Relaxed structures from a DFT study of the etch step HCl(g) → Cl (on 1 Al) + H (on 1 O) (HCl splitting its H-Cl bond, starting over Al and O) on amorphous Al2O3 with 7.2 F per nm²

They can include metastable forms, forms that only their symmetry keeps from distorting, and reference structures, such as a clean host or a free molecule. Many lattices were held, and may come from another functional. Learned potentials proposed many of the starting structures, and made any amorphous part.

A slab (36 Al, 1 Cl, 8 F, 7 H and 53 O atoms), relaxed in r2SCAN+rVV10 with the first 52 atoms held:
105
Lattice="10.3634 0 0 -0.0736 10.699 0 0 0 25" pbc="T T F"
H 0.559 4.656 6
H 9.607 0.713 6.199
H 5.632 10.403 6.731
O 0.467 5.129 6.829
O 9.748 10.666 6.761
H 9.216 6.821 7.071
O 5.081 10.394 7.52
H 5.85 3.325 7.611
H 1.074 0.032 7.696
O 8.667 6.339 7.703
O 9.895 2.857 7.856
O 7.309 9.059 7.923
O 7.394 1.112 8.008
O 5.21 2.731 8.013
O 2.407 3.369 8.13
Al 9.449 4.684 8.081
Al 1.776 5.05 8.104
O 2.843 6.349 8.106
Al 8.641 10.293 8.097
O 1.708 0.529 8.281
Al 1.059 2.227 8.485
Al 5.694 1.061 8.626
O 7.882 4.029 8.639
O 9.609 8.793 8.656
Al 8.473 2.212 8.85
Al 5.698 9.097 8.78
Al 8.071 7.672 8.858
O 3.776 9.044 9.201
Al 3.864 3.176 9.336
O 0.419 4.942 9.326
O 9.387 0.712 9.424
Al 3.141 7.388 9.432
O 4.031 1.361 9.509
O 6.329 7.542 9.528
Al 2.936 10.63 9.5
O 5.972 10.427 9.972
Al 6.879 4.149 10.114
O 0.801 2.328 10.245
O 5.134 4.168 10.174
Al 10.305 8.272 10.16
O 1.593 7.613 10.329
O 9.011 7.104 10.36
O 7.605 2.534 10.503
O 2.728 4.054 10.619
Al 0.226 0.58 10.739
O 4.096 6.629 10.674
Al 0.954 4.024 10.781
O 1.936 10.629 10.955
O 7.274 5.504 11.122
Al 5.875 6.843 11.183
O 9.971 9.604 11.252
Al 4.009 4.947 11.604
Al 8.88 5.94 11.703
Al 5.889 10.097 11.681
O 10.07 4.605 11.891
Al 8.133 1.842 12.045
Al 1.992 7.236 12.039
O 9.811 1.267 12.227
O 6.341 8.382 12.203
O 7.012 0.564 12.468
O 2.485 5.626 12.529
O 5.217 5.712 12.641
O 0.307 7.43 12.65
Al 2.601 10.428 12.687
O 4.458 10.554 12.659
Al 10.078 9.136 12.901
O 2.77 8.527 12.976
O 8.053 3.243 13.113
O 2.298 1.427 13.332
O 5.223 2.495 13.305
O 8.616 5.897 13.528
O 0.904 10.176 13.589
Al 9.561 4.271 13.712
Al 0.448 1.195 13.753
Al 5.749 0.697 13.937
F 0.425 2.997 13.931
Al 7.055 8.497 13.943
O 8.84 8.506 13.937
Al 3.618 2.327 14.053
Al 6.64 3.165 14.203
Al 2.268 5.222 14.269
Al 9.978 6.959 14.343
Al 5.136 5.951 14.376
O 0.555 5.427 14.47
O 3.227 3.878 14.59
Al 2.764 8.139 14.718
O 6.598 9.999 14.677
O 6.491 7.059 14.782
O 3.473 6.521 14.851
O 9.515 1.16 15.042
O 6.18 4.651 15.006
F 4.274 1.032 15.056
O 6.822 1.68 15.083
F 1.062 7.869 15.148
Al 7.678 5.651 15.249
O 8.714 4.09 15.399
F 3.421 9.313 15.648
Al 7.913 0.391 15.677
F 9.006 6.73 15.845
Al 9.406 2.62 16.141
F 8.21 9.846 16.741
F 0.505 2.948 16.837
F 8.293 1.755 17.128
Cl 6.972 6.059 17.728
H 7.397 7.278 17.671

A slab (36 Al, 1 Cl, 8 F, 7 H and 53 O atoms), relaxed in r2SCAN+rVV10 with the first 52 atoms held:
105
Lattice="10.3634 0 0 -0.0736 10.699 0 0 0 25" pbc="T T F"
H 0.559 4.656 6
H 9.607 0.713 6.199
H 5.632 10.403 6.731
O 0.467 5.129 6.829
O 9.748 10.666 6.761
H 9.216 6.821 7.071
O 5.081 10.394 7.52
H 5.85 3.325 7.611
H 1.074 0.032 7.696
O 8.667 6.339 7.703
O 9.895 2.857 7.856
O 7.309 9.059 7.923
O 7.394 1.112 8.008
O 5.21 2.731 8.013
O 2.407 3.369 8.13
Al 9.449 4.684 8.081
Al 1.776 5.05 8.104
O 2.843 6.349 8.106
Al 8.641 10.293 8.097
O 1.708 0.529 8.281
Al 1.059 2.227 8.485
Al 5.694 1.061 8.626
O 7.882 4.029 8.639
O 9.609 8.793 8.656
Al 8.473 2.212 8.85
Al 5.698 9.097 8.78
Al 8.071 7.672 8.858
O 3.776 9.044 9.201
Al 3.864 3.176 9.336
O 0.419 4.942 9.326
O 9.387 0.712 9.424
Al 3.141 7.388 9.432
O 4.031 1.361 9.509
O 6.329 7.542 9.528
Al 2.936 10.63 9.5
O 5.972 10.427 9.972
Al 6.879 4.149 10.114
O 0.801 2.328 10.245
O 5.134 4.168 10.174
Al 10.305 8.272 10.16
O 1.593 7.613 10.329
O 9.011 7.104 10.36
O 7.605 2.534 10.503
O 2.728 4.054 10.619
Al 0.226 0.58 10.739
O 4.096 6.629 10.674
Al 0.954 4.024 10.781
O 1.936 10.629 10.955
O 7.274 5.504 11.122
Al 5.875 6.843 11.183
O 9.971 9.604 11.252
Al 4.009 4.947 11.604
Al 8.836 5.967 11.69
Al 5.944 10.088 11.673
O 9.989 4.688 11.777
Al 8.163 1.817 12.043
Al 2.009 7.316 12.042
O 9.858 1.292 12.234
O 6.356 8.361 12.161
O 2.484 5.705 12.489
O 7.163 0.423 12.56
O 5.224 5.696 12.635
O 4.555 10.603 12.631
F 1.159 3.271 12.683
O 0.378 7.549 12.739
Al 2.712 10.451 12.671
O 2.824 8.582 13.004
Al 10.099 9.284 12.965
O 8.203 3.191 13.138
O 2.633 1.459 13.324
O 5.583 2.457 13.435
Al 0.822 1.524 13.487
O 8.639 5.928 13.493
O 0.978 10.383 13.542
Al 9.781 4.087 13.561
Al 7.041 8.386 13.856
O 8.799 8.529 13.884
Al 5.934 0.711 13.966
Al 3.925 2.385 14.027
Al 2.288 5.203 14.168
Al 9.989 6.943 14.308
O 3.529 4.022 14.355
O 0.562 5.327 14.442
Al 5.044 5.761 14.38
Al 6.998 3.148 14.452
O 0.082 2.589 14.684
O 6.42 7.001 14.743
Al 2.784 8.122 14.729
O 6.209 9.742 14.687
O 3.43 6.493 14.864
F 4.477 1.103 15.131
O 6.206 4.612 15.063
Al 7.671 5.7 15.064
O 7.113 1.537 15.185
F 1.082 7.858 15.177
H 5.544 9.471 15.346
O 8.558 4.156 15.426
F 9.282 10.583 15.567
F 3.596 9.229 15.651
F 8.963 6.73 15.812
Al 9.853 3.253 16.181
Al 8.088 0.656 16.323
F 9.007 1.997 17.08
F 0.563 3.932 17.226
Cl 7.009 10.324 17.84

A slab (36 Al, 1 Cl, 8 F, 7 H and 53 O atoms), relaxed in r2SCAN+rVV10 with the first 52 atoms held:
105
Lattice="10.3634 0 0 -0.0736 10.699 0 0 0 25" pbc="T T F"
H 0.559 4.656 6
H 9.607 0.713 6.199
H 5.632 10.403 6.731
O 0.467 5.129 6.829
O 9.748 10.666 6.761
H 9.216 6.821 7.071
O 5.081 10.394 7.52
H 5.85 3.325 7.611
H 1.074 0.032 7.696
O 8.667 6.339 7.703
O 9.895 2.857 7.856
O 7.309 9.059 7.923
O 7.394 1.112 8.008
O 5.21 2.731 8.013
O 2.407 3.369 8.13
Al 9.449 4.684 8.081
Al 1.776 5.05 8.104
O 2.843 6.349 8.106
Al 8.641 10.293 8.097
O 1.708 0.529 8.281
Al 1.059 2.227 8.485
Al 5.694 1.061 8.626
O 7.882 4.029 8.639
O 9.609 8.793 8.656
Al 8.473 2.212 8.85
Al 5.698 9.097 8.78
Al 8.071 7.672 8.858
O 3.776 9.044 9.201
Al 3.864 3.176 9.336
O 0.419 4.942 9.326
O 9.387 0.712 9.424
Al 3.141 7.388 9.432
O 4.031 1.361 9.509
O 6.329 7.542 9.528
Al 2.936 10.63 9.5
O 5.972 10.427 9.972
Al 6.879 4.149 10.114
O 0.801 2.328 10.245
O 5.134 4.168 10.174
Al 10.305 8.272 10.16
O 1.593 7.613 10.329
O 9.011 7.104 10.36
O 7.605 2.534 10.503
O 2.728 4.054 10.619
Al 0.226 0.58 10.739
O 4.096 6.629 10.674
Al 0.954 4.024 10.781
O 1.936 10.629 10.955
O 7.274 5.504 11.122
Al 5.875 6.843 11.183
O 9.971 9.604 11.252
Al 4.009 4.947 11.604
Al 8.835 5.968 11.691
Al 5.942 10.089 11.673
O 9.987 4.688 11.773
Al 8.162 1.817 12.044
Al 2.008 7.317 12.042
O 9.858 1.291 12.235
O 6.355 8.361 12.16
O 2.481 5.705 12.487
O 7.164 0.422 12.561
O 5.225 5.696 12.633
O 4.553 10.604 12.631
F 1.155 3.273 12.684
O 0.376 7.549 12.739
Al 2.711 10.451 12.671
O 2.824 8.582 13.005
Al 10.096 9.284 12.966
O 8.207 3.189 13.142
O 2.631 1.459 13.328
O 5.588 2.455 13.441
Al 0.819 1.518 13.493
O 8.638 5.925 13.494
O 0.979 10.38 13.542
Al 9.791 4.083 13.551
Al 7.037 8.383 13.855
O 8.795 8.528 13.885
Al 5.937 0.71 13.97
Al 3.927 2.384 14.026
Al 2.288 5.202 14.165
O 3.533 4.024 14.344
Al 9.987 6.942 14.309
O 0.561 5.325 14.44
Al 5.042 5.757 14.378
Al 7.004 3.147 14.459
O 0.085 2.593 14.684
O 6.417 6.997 14.739
Al 2.783 8.122 14.729
O 6.207 9.74 14.686
O 3.428 6.493 14.86
F 4.477 1.102 15.134
O 6.204 4.61 15.062
Al 7.669 5.697 15.064
O 7.116 1.533 15.193
F 1.08 7.857 15.177
H 5.542 9.471 15.345
O 8.55 4.153 15.438
F 9.309 10.612 15.52
F 3.593 9.23 15.652
F 8.959 6.731 15.813
Al 9.857 3.261 16.179
Al 8.116 0.653 16.309
F 9.025 1.992 17.077
F 0.569 3.945 17.219
Cl 7.088 10.273 17.827
